Relaxed crystal structures

MnC2O5 (Fdd2), relaxed in PBE:
{"group": "Fdd2", "cell": {"a": 8.038, "b": 8.722, "c": 19.433}, "sites": [["Mn", "8a", 0, 0, 0], ["C", "16b", 0.1516, 0.0295, 0.1393], ["O", "8a", 0, 0, 0.1726], ["O", "16b", 0.1714, 0.0008, 0.0767], ["O", "16b", 0.2608, 0.08, 0.1796]]}

MnC2O5 (C2), relaxed in PBE:
{"group": "C2", "cell": {"a": 6.466, "b": 8.025, "c": 6.263, "beta": 121.15}, "sites": [["Mn", "2a", 0, 0, 0], ["C", "4c", 0.433, 0.2343, 0.2811], ["O", "2b", 0.5, 0.1479, 0.5], ["O", "4c", 0.2732, 0.1651, 0.0841], ["O", "4c", 0.5458, 0.3658, 0.2985]]}

MnC2O5 (Fdd2), relaxed in PBE:
{"group": "Fdd2", "cell": {"a": 6.256, "b": 11.226, "c": 16.146}, "sites": [["Mn", "8a", 0, 0, 0], ["C", "16b", 0.9319, 0.2144, 0.1174], ["O", "8a", 0, 0, 0.3243], ["O", "16b", 0.0422, 0.1357, 0.0825], ["O", "16b", 0.9751, 0.2681, 0.1835]]}
